Relaxed structures from a DFT study of Al at the Σ5 (310)[001] symmetric tilt grain boundary in fcc Cu

They can include metastable forms and reference structures, such as a clean host or a free molecule. Learned potentials proposed many of the starting structures, and made any amorphous part.

A periodic cell (AlCu159), relaxed in r2SCAN with the first 24 atoms held:
160
Lattice="7.1513 5.6536 0 -7.1513 5.6536 0 0 0 23.2678" pbc="T T T"
Cu 0.894 0.896 0
Cu -4.469 4.713 0
Cu -0.894 4.713 0
Cu 2.682 4.714 0
Cu -2.682 6.549 0
Cu 0.894 6.549 0
Cu 4.47 6.549 0
Cu -0.894 10.367 0
Cu -2.681 3.13 1.147
Cu 0.894 3.131 1.147
Cu -2.682 8.784 1.147
Cu 0.894 8.784 1.147
Cu -0.894 1.404 1.563
Cu -4.469 7.059 1.563
Cu -0.894 7.058 1.563
Cu 2.682 7.058 1.563
Cu -0.894 1.404 21.704
Cu -4.469 7.059 21.704
Cu -0.894 7.058 21.704
Cu 2.682 7.058 21.704
Cu -2.681 3.13 22.12
Cu 0.894 3.131 22.12
Cu -2.682 8.784 22.12
Cu 0.894 8.784 22.12
Cu -6.256 5.357 2.096
Cu -2.681 5.357 2.097
Cu 0.894 5.357 2.098
Cu 4.47 5.357 2.097
Cu -4.469 3.697 2.703
Cu -0.893 3.697 2.701
Cu 2.683 3.697 2.703
Cu -0.893 9.35 2.703
Cu 0.895 1.956 3.286
Cu -2.68 7.61 3.288
Cu 0.893 7.61 3.288
Cu 4.469 7.61 3.286
Cu -4.466 5.934 3.823
Cu -0.893 5.934 3.826
Cu 2.682 5.934 3.825
Cu 6.259 5.934 3.823
Cu -2.68 4.242 4.386
Cu 0.894 4.242 4.386
Cu 4.472 4.243 4.387
Cu 0.895 9.897 4.386
Cu -0.892 2.545 4.964
Cu 2.686 2.544 4.967
Cu -0.892 8.198 4.969
Cu 2.683 8.198 4.966
Cu 0.898 0.845 5.527
Cu -2.678 6.496 5.534
Cu 0.893 6.496 5.534
Cu 4.47 6.499 5.528
Cu -4.463 4.81 6.084
Cu -0.891 4.808 6.09
Cu 2.682 4.81 6.085
Cu -0.89 10.467 6.086
Cu -2.68 3.11 6.652
Cu 0.897 3.11 6.652
Cu -2.679 8.765 6.653
Cu 0.896 8.765 6.652
Cu -0.89 1.417 7.223
Cu -4.463 7.064 7.23
Cu -0.89 7.063 7.235
Cu 2.683 7.066 7.229
Cu -6.247 5.378 7.785
Cu -2.677 5.37 7.799
Cu 0.897 5.37 7.799
Cu 4.467 5.378 7.785
Cu -4.464 3.697 8.332
Cu -0.889 3.694 8.34
Cu 2.685 3.696 8.333
Cu -0.889 9.349 8.33
Cu 0.903 1.96 8.918
Cu -2.678 7.608 8.916
Cu 0.898 7.608 8.914
Cu 4.468 7.615 8.917
Cu -0.89 5.946 9.529
Cu -4.46 5.953 9.525
Cu 2.681 5.953 9.524
Cu 6.261 5.959 9.491
Cu 4.468 4.253 10.048
Cu 0.905 9.909 10.048
Cu -2.68 4.247 10.067
Cu 0.901 4.247 10.068
Cu -0.889 2.52 10.485
Cu 2.693 2.527 10.484
Cu -0.887 8.177 10.482
Cu 2.677 8.181 10.483
Cu 0.933 0.971 11.638
Cu -4.468 4.764 11.632
Cu -0.89 4.758 11.632
Cu 2.691 4.765 11.631
Cu -2.678 6.596 11.63
Cu 0.897 6.596 11.629
Cu 4.441 6.622 11.63
Al -0.888 10.471 11.632
Cu -0.888 2.521 12.784
Cu 2.698 2.529 12.784
Cu -0.89 8.175 12.784
Cu 2.682 8.18 12.783
Cu -2.679 4.246 13.197
Cu 0.903 4.247 13.196
Cu 4.47 4.257 13.217
Cu 0.907 9.908 13.217
Cu -0.89 5.944 13.737
Cu -4.459 5.953 13.741
Cu 2.682 5.951 13.741
Cu 6.263 5.96 13.773
Cu 0.907 1.961 14.348
Cu 0.9 7.608 14.349
Cu 4.471 7.614 14.348
Cu -2.675 7.609 14.352
Cu -4.463 3.696 14.934
Cu -0.888 3.694 14.928
Cu 2.686 3.697 14.934
Cu -0.889 9.35 14.936
Cu -6.246 5.378 15.48
Cu -2.675 5.37 15.466
Cu 0.899 5.37 15.466
Cu 4.469 5.379 15.48
Cu -0.889 1.417 16.043
Cu -4.462 7.065 16.037
Cu -0.889 7.063 16.03
Cu 2.684 7.064 16.035
Cu -2.678 3.11 16.614
Cu 0.9 3.111 16.614
Cu -2.678 8.766 16.614
Cu 0.898 8.766 16.613
Cu -4.464 4.81 17.183
Cu -0.89 4.808 17.178
Cu 2.682 4.811 17.183
Cu -0.891 10.467 17.181
Cu 0.899 0.845 17.738
Cu -2.676 6.497 17.731
Cu 0.896 6.497 17.731
Cu 4.472 6.498 17.738
Cu -0.891 2.544 18.302
Cu 2.685 2.544 18.3
Cu -0.892 8.199 18.297
Cu 2.683 8.197 18.299
Cu -2.678 4.243 18.88
Cu 0.895 4.243 18.881
Cu 4.471 4.243 18.881
Cu 0.896 9.896 18.88
Cu -4.466 5.934 19.443
Cu -0.892 5.934 19.441
Cu 2.682 5.934 19.443
Cu 6.26 5.933 19.444
Cu 0.897 1.957 19.98
Cu -2.679 7.611 19.978
Cu 0.894 7.61 19.978
Cu 4.471 7.611 19.979
Cu -4.469 3.697 20.564
Cu -0.894 3.697 20.565
Cu 2.682 3.697 20.565
Cu -0.893 9.35 20.565
Cu -6.255 5.358 21.169
Cu -2.68 5.358 21.169
Cu 0.894 5.358 21.169
Cu 4.47 5.358 21.169

A slab (AlCu159), relaxed in r2SCAN with the first 24 atoms held:
160
Lattice="7.1513 5.6536 0 -7.1513 5.6536 0 0 0 35.08" pbc="T T F"
Cu -0.896 1.426 16.55
Cu -4.472 7.081 16.55
Cu -0.896 7.08 16.55
Cu 2.679 7.08 16.55
Cu -2.684 3.153 16.962
Cu 0.891 3.153 16.962
Cu -2.684 8.807 16.962
Cu 0.891 8.807 16.962
Cu 0.891 0.918 18.105
Cu -4.472 4.739 18.09
Cu -0.896 4.739 18.09
Cu 2.679 4.74 18.09
Cu -2.684 6.572 18.105
Cu 0.891 6.572 18.105
Cu 4.467 6.572 18.105
Cu -0.896 10.393 18.09
Cu -2.684 3.146 19.253
Cu 0.891 3.147 19.253
Cu -2.684 8.8 19.253
Cu 0.891 8.8 19.253
Cu -0.896 1.416 19.671
Cu -4.472 7.071 19.671
Cu -0.896 7.07 19.671
Cu 2.679 7.07 19.671
Cu -4.465 4.874 6.494
Cu -0.889 4.874 6.494
Cu 2.687 4.875 6.494
Cu -0.889 10.528 6.493
Cu 0.899 0.874 6.998
Cu -2.677 6.528 6.998
Cu 0.899 6.528 6.997
Cu 4.475 6.528 6.997
Cu -0.889 2.561 7.474
Cu 2.686 2.561 7.475
Cu -0.889 8.215 7.474
Cu 2.686 8.215 7.474
Cu -2.677 4.227 8.01
Cu 0.899 4.227 8.01
Cu 4.475 4.227 8.009
Cu 0.898 9.88 8.009
Cu -4.466 5.982 8.634
Cu -0.89 5.982 8.634
Cu 2.686 5.982 8.634
Cu 6.261 5.982 8.634
Cu 0.897 2.028 9.192
Cu -2.678 7.682 9.192
Cu 0.897 7.682 9.192
Cu 4.473 7.682 9.192
Cu -4.467 3.71 9.748
Cu -0.891 3.71 9.749
Cu 2.685 3.71 9.749
Cu -0.891 9.363 9.749
Cu -6.255 5.393 10.31
Cu -2.679 5.393 10.311
Cu 0.896 5.393 10.311
Cu 4.472 5.393 10.311
Cu -0.891 1.436 10.883
Cu -4.467 7.09 10.883
Cu -0.891 7.09 10.883
Cu 2.684 7.09 10.883
Cu -2.68 3.132 11.453
Cu 0.896 3.132 11.453
Cu -2.68 8.786 11.453
Cu 0.896 8.786 11.453
Cu -4.468 4.827 12.016
Cu -0.892 4.827 12.017
Cu 2.684 4.827 12.016
Cu -0.892 10.481 12.016
Cu 0.895 0.863 12.577
Cu -2.681 6.516 12.578
Cu 0.895 6.516 12.578
Cu 4.471 6.516 12.577
Cu -0.893 2.562 13.144
Cu 2.683 2.563 13.145
Cu -0.893 8.216 13.144
Cu 2.683 8.216 13.145
Cu -2.683 4.261 13.718
Cu 0.894 4.261 13.718
Cu 4.469 4.261 13.718
Cu 0.893 9.915 13.717
Cu -4.471 5.954 14.284
Cu -0.895 5.954 14.284
Cu 2.681 5.954 14.284
Cu 6.256 5.954 14.284
Cu 0.892 1.977 14.823
Cu -2.683 7.63 14.824
Cu 0.892 7.631 14.824
Cu 4.468 7.63 14.823
Cu -4.472 3.718 15.404
Cu -0.896 3.718 15.403
Cu 2.679 3.718 15.404
Cu -0.896 9.371 15.403
Cu -6.259 5.379 16.006
Cu -2.684 5.379 16.006
Cu 0.892 5.379 16.006
Cu 4.468 5.379 16.006
Cu -6.26 5.373 20.2
Cu -2.685 5.373 20.201
Cu 0.89 5.373 20.202
Cu 4.466 5.373 20.2
Cu -4.471 3.713 20.802
Cu -0.897 3.712 20.802
Cu 2.678 3.712 20.803
Cu -0.896 9.369 20.798
Cu 0.891 1.97 21.393
Cu -2.684 7.624 21.391
Cu 0.892 7.624 21.391
Cu 4.468 7.624 21.393
Cu -4.47 5.944 21.931
Cu -0.896 5.944 21.934
Cu 2.681 5.944 21.931
Cu 6.256 5.945 21.929
Cu -2.68 4.253 22.491
Cu 0.89 4.254 22.491
Cu 4.469 4.255 22.487
Cu 0.895 9.908 22.487
Cu -0.894 2.557 23.071
Cu 2.681 2.559 23.066
Cu -0.894 8.216 23.06
Cu 2.683 8.212 23.065
Cu 0.896 0.858 23.637
Cu -2.68 6.512 23.631
Cu 0.893 6.512 23.63
Cu 4.469 6.511 23.636
Cu -4.467 4.818 24.192
Cu -0.895 4.818 24.203
Cu 2.679 4.818 24.193
Cu -0.893 10.477 24.191
Cu -2.684 3.119 24.77
Cu 0.895 3.119 24.77
Cu -2.68 8.78 24.762
Cu 0.893 8.78 24.762
Cu -0.895 1.43 25.338
Cu -4.461 7.091 25.329
Cu -0.893 7.099 25.326
Cu 2.674 7.091 25.328
Cu -6.246 5.41 25.889
Cu -2.677 5.41 25.894
Cu 0.889 5.41 25.893
Cu 4.457 5.411 25.889
Cu -4.467 3.708 26.443
Cu -0.894 3.693 26.446
Cu 2.68 3.708 26.442
Cu -0.893 9.39 26.437
Cu 0.906 1.941 27.075
Cu -2.675 7.634 27.071
Cu 0.89 7.636 27.071
Cu 4.459 7.595 27.074
Cu 6.258 5.945 27.614
Cu -4.444 5.952 27.608
Cu 2.658 5.951 27.608
Al -0.893 5.956 27.703
Cu -2.693 4.23 28.091
Cu 0.905 4.231 28.088
Cu 4.452 4.286 28.083
Cu 0.915 9.941 28.084
Cu -0.893 2.599 28.589
Cu 2.694 2.604 28.592
Cu -0.892 8.315 28.592
Cu 2.671 8.255 28.594

A slab (AlCu159), relaxed in r2SCAN with the first 24 atoms held:
160
Lattice="7.1513 5.6536 0 -7.1513 5.6536 0 0 0 35.08" pbc="T T F"
Cu -0.896 1.426 16.55
Cu -4.472 7.081 16.55
Cu -0.896 7.08 16.55
Cu 2.679 7.08 16.55
Cu -2.684 3.153 16.962
Cu 0.891 3.153 16.962
Cu -2.684 8.807 16.962
Cu 0.891 8.807 16.962
Cu 0.891 0.918 18.105
Cu -4.472 4.739 18.09
Cu -0.896 4.739 18.09
Cu 2.679 4.74 18.09
Cu -2.684 6.572 18.105
Cu 0.891 6.572 18.105
Cu 4.467 6.572 18.105
Cu -0.896 10.393 18.09
Cu -2.684 3.146 19.253
Cu 0.891 3.147 19.253
Cu -2.684 8.8 19.253
Cu 0.891 8.8 19.253
Cu -0.896 1.416 19.671
Cu -4.472 7.071 19.671
Cu -0.896 7.07 19.671
Cu 2.679 7.07 19.671
Cu -4.476 4.864 6.491
Cu -0.881 4.866 6.494
Cu 2.672 4.885 6.493
Cu -0.876 10.539 6.492
Al -2.679 6.555 6.902
Cu 0.907 0.882 6.991
Cu 0.889 6.535 6.992
Cu 4.475 6.532 7.002
Cu -0.88 2.556 7.48
Cu 2.678 2.576 7.472
Cu -0.882 8.23 7.47
Cu 2.678 8.209 7.48
Cu -2.679 4.211 8.001
Cu 0.898 4.229 8.022
Cu 4.474 4.233 8.002
Cu 0.898 9.884 8.021
Cu -4.471 5.985 8.642
Cu -0.886 5.987 8.643
Cu 2.678 5.979 8.635
Cu 6.268 5.979 8.634
Cu 0.898 2.025 9.198
Cu -2.679 7.683 9.193
Cu 0.896 7.68 9.199
Cu 4.472 7.673 9.195
Cu -4.468 3.708 9.746
Cu -0.89 3.708 9.745
Cu 2.686 3.709 9.757
Cu -0.892 9.363 9.756
Cu -6.257 5.391 10.317
Cu -2.679 5.394 10.29
Cu 0.899 5.391 10.317
Cu 4.474 5.387 10.308
Cu -0.892 1.435 10.883
Cu -4.468 7.093 10.888
Cu -0.889 7.094 10.889
Cu 2.687 7.089 10.884
Cu -2.679 3.135 11.45
Cu 0.893 3.134 11.456
Cu -2.679 8.786 11.461
Cu 0.9 8.787 11.457
Cu -4.463 4.828 12.014
Cu -0.897 4.829 12.013
Cu 2.685 4.829 12.02
Cu -0.893 10.482 12.02
Cu 0.896 0.864 12.58
Cu -2.681 6.515 12.572
Cu 0.895 6.517 12.579
Cu 4.471 6.517 12.577
Cu -0.895 2.563 13.145
Cu 2.681 2.565 13.147
Cu -0.892 8.218 13.147
Cu 2.684 8.217 13.145
Cu -2.683 4.262 13.72
Cu 0.891 4.263 13.717
Cu 4.469 4.263 13.722
Cu 0.895 9.917 13.718
Cu -4.47 5.955 14.284
Cu -0.897 5.955 14.284
Cu 2.68 5.955 14.285
Cu 6.256 5.955 14.285
Cu 0.891 1.978 14.824
Cu -2.683 7.631 14.819
Cu 0.893 7.632 14.824
Cu 4.467 7.631 14.824
Cu -4.472 3.719 15.403
Cu -0.896 3.718 15.403
Cu 2.679 3.719 15.404
Cu -0.895 9.373 15.405
Cu -6.258 5.379 16.006
Cu -2.683 5.38 16.007
Cu 0.891 5.38 16.006
Cu 4.468 5.38 16.006
Cu -6.26 5.373 20.199
Cu -2.685 5.373 20.198
Cu 0.891 5.373 20.2
Cu 4.467 5.373 20.2
Cu -4.472 3.713 20.801
Cu -0.897 3.712 20.801
Cu 2.68 3.713 20.802
Cu -0.896 9.366 20.802
Cu 0.893 1.97 21.392
Cu -2.683 7.623 21.393
Cu 0.892 7.623 21.392
Cu 4.468 7.623 21.392
Cu -4.47 5.944 21.931
Cu -0.894 5.944 21.931
Cu 2.682 5.944 21.931
Cu 6.258 5.945 21.931
Cu -2.682 4.255 22.487
Cu 0.894 4.255 22.487
Cu 4.47 4.255 22.488
Cu 0.894 9.909 22.487
Cu -0.894 2.56 23.066
Cu 2.682 2.56 23.067
Cu -0.893 8.213 23.066
Cu 2.682 8.213 23.066
Cu 0.894 0.859 23.636
Cu -2.682 6.513 23.637
Cu 0.894 6.513 23.636
Cu 4.469 6.513 23.636
Cu -4.47 4.822 24.195
Cu -0.895 4.821 24.195
Cu 2.681 4.822 24.194
Cu -0.894 10.476 24.195
Cu -2.682 3.126 24.761
Cu 0.893 3.127 24.761
Cu -2.682 8.78 24.761
Cu 0.894 8.78 24.761
Cu -0.894 1.441 25.332
Cu -4.469 7.094 25.332
Cu -0.893 7.094 25.332
Cu 2.682 7.094 25.332
Cu -6.257 5.412 25.891
Cu -2.681 5.411 25.892
Cu 0.894 5.412 25.891
Cu 4.47 5.412 25.89
Cu -4.468 3.712 26.441
Cu -0.893 3.712 26.441
Cu 2.684 3.712 26.441
Cu -0.892 9.366 26.441
Cu 0.897 1.957 27.066
Cu -2.679 7.611 27.065
Cu 0.897 7.611 27.066
Cu 4.472 7.611 27.066
Cu -4.468 5.944 27.605
Cu -0.892 5.944 27.605
Cu 2.684 5.944 27.605
Cu 6.259 5.944 27.605
Cu -2.679 4.256 28.079
Cu 0.897 4.256 28.078
Cu 4.472 4.256 28.078
Cu 0.896 9.91 28.078
Cu -0.892 2.603 28.579
Cu 2.685 2.603 28.579
Cu -0.892 8.257 28.579
Cu 2.684 8.257 28.58

A slab (AlCu159), relaxed in r2SCAN with the first 24 atoms held:
160
Lattice="7.1513 5.6536 0 -7.1513 5.6536 0 0 0 35.08" pbc="T T F"
Cu -0.896 1.426 16.55
Cu -4.472 7.081 16.55
Cu -0.896 7.08 16.55
Cu 2.679 7.08 16.55
Cu -2.684 3.153 16.962
Cu 0.891 3.153 16.962
Cu -2.684 8.807 16.962
Cu 0.891 8.807 16.962
Cu 0.891 0.918 18.105
Cu -4.472 4.739 18.09
Cu -0.896 4.739 18.09
Cu 2.679 4.74 18.09
Cu -2.684 6.572 18.105
Cu 0.891 6.572 18.105
Cu 4.467 6.572 18.105
Cu -0.896 10.393 18.09
Cu -2.684 3.146 19.253
Cu 0.891 3.147 19.253
Cu -2.684 8.8 19.253
Cu 0.891 8.8 19.253
Cu -0.896 1.416 19.671
Cu -4.472 7.071 19.671
Cu -0.896 7.07 19.671
Cu 2.679 7.07 19.671
Cu -4.465 4.873 6.496
Cu -0.889 4.873 6.497
Cu 2.687 4.873 6.497
Cu -0.889 10.527 6.496
Cu 0.899 0.873 7
Cu -2.677 6.526 7
Cu 0.899 6.526 7
Cu 4.475 6.527 7
Cu -0.889 2.559 7.477
Cu 2.687 2.559 7.477
Cu -0.889 8.213 7.476
Cu 2.687 8.213 7.477
Cu -2.677 4.226 8.012
Cu 0.899 4.226 8.012
Cu 4.475 4.226 8.012
Cu 0.899 9.879 8.011
Cu -4.465 5.981 8.635
Cu -0.89 5.981 8.636
Cu 2.686 5.981 8.636
Cu 6.262 5.981 8.636
Cu 0.898 2.027 9.193
Cu -2.678 7.681 9.193
Cu 0.898 7.681 9.193
Cu 4.473 7.681 9.193
Cu -4.466 3.709 9.75
Cu -0.891 3.709 9.75
Cu 2.685 3.709 9.75
Cu -0.891 9.362 9.75
Cu -6.255 5.392 10.312
Cu -2.679 5.392 10.312
Cu 0.897 5.392 10.312
Cu 4.472 5.392 10.312
Cu -0.891 1.435 10.884
Cu -4.466 7.089 10.884
Cu -0.891 7.089 10.884
Cu 2.685 7.089 10.884
Cu -2.68 3.132 11.454
Cu 0.896 3.132 11.453
Cu -2.68 8.785 11.453
Cu 0.896 8.785 11.454
Cu -4.467 4.826 12.017
Cu -0.892 4.826 12.017
Cu 2.684 4.826 12.017
Cu -0.892 10.48 12.017
Cu 0.896 0.862 12.578
Cu -2.68 6.516 12.579
Cu 0.895 6.516 12.578
Cu 4.471 6.515 12.578
Cu -0.893 2.562 13.145
Cu 2.683 2.562 13.145
Cu -0.893 8.216 13.145
Cu 2.683 8.216 13.145
Cu -2.682 4.261 13.718
Cu 0.894 4.261 13.718
Cu 4.469 4.261 13.718
Cu 0.893 9.915 13.719
Cu -4.471 5.954 14.285
Cu -0.895 5.954 14.284
Cu 2.68 5.954 14.284
Cu 6.256 5.954 14.284
Cu 0.892 1.977 14.824
Cu -2.683 7.63 14.825
Cu 0.892 7.63 14.824
Cu 4.468 7.63 14.824
Cu -4.472 3.717 15.403
Cu -0.896 3.717 15.403
Cu 2.68 3.717 15.404
Cu -0.896 9.371 15.403
Cu -6.259 5.379 16.006
Cu -2.684 5.379 16.006
Cu 0.892 5.379 16.006
Cu 4.468 5.379 16.005
Cu -6.26 5.373 20.2
Cu -2.685 5.373 20.201
Cu 0.891 5.373 20.2
Cu 4.467 5.372 20.202
Cu -4.472 3.713 20.802
Cu -0.897 3.713 20.802
Cu 2.679 3.713 20.8
Cu -0.897 9.367 20.8
Cu 0.892 1.97 21.392
Cu -2.684 7.623 21.391
Cu 0.893 7.624 21.392
Cu 4.467 7.623 21.394
Cu -4.472 5.945 21.931
Cu -0.895 5.945 21.931
Cu 2.683 5.944 21.93
Cu 6.255 5.945 21.93
Cu -2.682 4.255 22.488
Cu 0.895 4.255 22.487
Cu 4.469 4.251 22.493
Cu 0.893 9.907 22.487
Cu -0.894 2.56 23.067
Cu 2.683 2.561 23.064
Cu -0.896 8.214 23.064
Cu 2.683 8.213 23.067
Cu 0.892 0.858 23.633
Cu -2.682 6.511 23.632
Cu 0.896 6.512 23.633
Cu 4.471 6.508 23.638
Cu -4.473 4.82 24.194
Cu -0.893 4.821 24.195
Cu 2.685 4.822 24.195
Cu -0.896 10.474 24.195
Cu -2.682 3.123 24.763
Cu 0.896 3.126 24.762
Cu -2.681 8.778 24.785
Cu 0.892 8.78 24.762
Cu -0.895 1.439 25.332
Cu -4.476 7.096 25.331
Cu -0.887 7.096 25.331
Cu 2.683 7.093 25.332
Cu -6.261 5.414 25.889
Cu -2.683 5.405 25.889
Cu 0.896 5.414 25.889
Cu 4.47 5.417 25.909
Cu -4.473 3.713 26.44
Cu -0.89 3.713 26.44
Cu 2.674 3.728 26.453
Cu -0.886 9.383 26.453
Cu 0.885 1.966 27.068
Al -2.681 7.601 27.13
Cu 0.905 7.62 27.067
Cu 4.47 7.622 27.074
Cu -4.496 5.942 27.619
Cu -0.865 5.943 27.618
Cu 2.677 5.958 27.619
Cu 6.263 5.958 27.619
Cu -2.681 4.277 28.082
Cu 0.889 4.273 28.087
Cu 4.471 4.269 28.114
Cu 0.9 9.926 28.088
Cu -0.893 2.623 28.589
Cu 2.638 2.618 28.612
Cu -0.848 8.271 28.611
Cu 2.682 8.277 28.589

A slab (AlCu160), relaxed in r2SCAN with the first 24 atoms held:
161
Lattice="7.1513 5.6536 0 -7.1513 5.6536 0 0 0 35.08" pbc="T T F"
Cu -0.896 1.426 16.55
Cu -4.472 7.081 16.55
Cu -0.896 7.08 16.55
Cu 2.679 7.08 16.55
Cu -2.684 3.153 16.962
Cu 0.891 3.153 16.962
Cu -2.684 8.807 16.962
Cu 0.891 8.807 16.962
Cu 0.891 0.918 18.105
Cu -4.472 4.739 18.09
Cu -0.896 4.739 18.09
Cu 2.679 4.74 18.09
Cu -2.684 6.572 18.105
Cu 0.891 6.572 18.105
Cu 4.467 6.572 18.105
Cu -0.896 10.393 18.09
Cu -2.684 3.146 19.253
Cu 0.891 3.147 19.253
Cu -2.684 8.8 19.253
Cu 0.891 8.8 19.253
Cu -0.896 1.416 19.671
Cu -4.472 7.071 19.671
Cu -0.896 7.07 19.671
Cu 2.679 7.07 19.671
Al 0.899 3.143 5.92
Cu -0.874 4.831 6.475
Cu 2.672 4.829 6.474
Cu -4.457 4.874 6.489
Cu -0.898 10.526 6.487
Cu 0.898 0.874 6.924
Cu -2.65 6.506 6.988
Cu 0.899 6.534 6.982
Cu 4.447 6.506 6.986
Cu -0.939 2.535 7.446
Cu 2.737 2.534 7.444
Cu -0.892 8.214 7.473
Cu 2.69 8.216 7.472
Cu -2.682 4.231 8.02
Cu 4.48 4.231 8.019
Cu 0.897 9.885 8.005
Cu 0.899 4.286 8.116
Cu -4.469 5.976 8.629
Cu -0.897 5.987 8.637
Cu 2.693 5.987 8.637
Cu 6.263 5.975 8.627
Cu 0.897 2.019 9.187
Cu -2.675 7.672 9.193
Cu 0.897 7.675 9.186
Cu 4.469 7.673 9.193
Cu -0.899 3.702 9.745
Cu 2.693 3.702 9.744
Cu -0.89 9.357 9.749
Cu -4.468 3.703 9.75
Cu -6.255 5.392 10.301
Cu -2.682 5.391 10.315
Cu 0.897 5.404 10.338
Cu 4.475 5.391 10.316
Cu -0.89 1.434 10.879
Cu -4.468 7.089 10.879
Cu -0.889 7.089 10.893
Cu 2.684 7.089 10.891
Cu 0.897 8.786 11.449
Cu -2.68 3.13 11.451
Cu 0.896 3.132 11.456
Cu -2.679 8.785 11.453
Cu -4.47 4.827 12.016
Cu -0.894 4.824 12.014
Cu 2.685 4.825 12.014
Cu -0.89 10.481 12.015
Cu 0.895 0.863 12.572
Cu -2.682 6.517 12.581
Cu 0.895 6.521 12.592
Cu 4.473 6.516 12.579
Cu -0.894 2.562 13.144
Cu 2.682 2.563 13.145
Cu -0.895 8.219 13.145
Cu 2.683 8.218 13.146
Cu -2.683 4.261 13.717
Cu 0.894 4.263 13.721
Cu 4.468 4.261 13.716
Cu 0.893 9.915 13.719
Cu -4.472 5.955 14.282
Cu -0.897 5.952 14.282
Cu 2.682 5.953 14.283
Cu 6.257 5.955 14.283
Cu 0.893 1.979 14.82
Cu -2.683 7.631 14.826
Cu 0.892 7.633 14.827
Cu 4.468 7.631 14.825
Cu -4.471 3.719 15.404
Cu -0.896 3.717 15.403
Cu 2.681 3.718 15.405
Cu -0.897 9.373 15.404
Cu -6.258 5.381 16.005
Cu -2.684 5.379 16.005
Cu 0.893 5.379 16.009
Cu 4.469 5.38 16.006
Cu -6.261 5.372 20.2
Cu -2.686 5.373 20.2
Cu 0.891 5.373 20.2
Cu 4.468 5.373 20.2
Cu -4.473 3.712 20.801
Cu -0.897 3.713 20.802
Cu 2.68 3.713 20.801
Cu -0.896 9.366 20.801
Cu 0.892 1.97 21.392
Cu -2.684 7.623 21.391
Cu 0.892 7.623 21.392
Cu 4.468 7.623 21.392
Cu -4.471 5.944 21.931
Cu -0.895 5.945 21.93
Cu 2.681 5.944 21.931
Cu 6.257 5.944 21.932
Cu -2.683 4.255 22.488
Cu 0.894 4.255 22.487
Cu 4.47 4.255 22.488
Cu 0.894 9.909 22.489
Cu -0.894 2.56 23.067
Cu 2.682 2.56 23.066
Cu -0.894 8.213 23.067
Cu 2.682 8.213 23.066
Cu 0.893 0.86 23.637
Cu -2.683 6.513 23.635
Cu 0.894 6.513 23.636
Cu 4.468 6.513 23.635
Cu -4.471 4.822 24.196
Cu -0.895 4.822 24.194
Cu 2.681 4.822 24.195
Cu -0.895 10.475 24.195
Cu -2.683 3.127 24.762
Cu 0.893 3.127 24.761
Cu -2.683 8.78 24.762
Cu 0.893 8.78 24.763
Cu -0.894 1.441 25.332
Cu -4.469 7.094 25.332
Cu -0.894 7.095 25.332
Cu 2.682 7.095 25.333
Cu -6.258 5.411 25.892
Cu -2.682 5.412 25.891
Cu 0.894 5.412 25.892
Cu 4.469 5.412 25.891
Cu -4.468 3.712 26.442
Cu -0.892 3.712 26.441
Cu 2.683 3.712 26.442
Cu -0.893 9.366 26.442
Cu 0.897 1.957 27.066
Cu -2.679 7.612 27.067
Cu 0.897 7.612 27.067
Cu 4.472 7.611 27.067
Cu -4.468 5.944 27.606
Cu -0.892 5.945 27.605
Cu 2.683 5.945 27.606
Cu 6.259 5.944 27.606
Cu -2.679 4.256 28.078
Cu 0.897 4.256 28.078
Cu 4.471 4.256 28.079
Cu 0.896 9.91 28.079
Cu -0.891 2.603 28.58
Cu 2.684 2.603 28.58
Cu -0.892 8.258 28.581
Cu 2.684 8.258 28.581
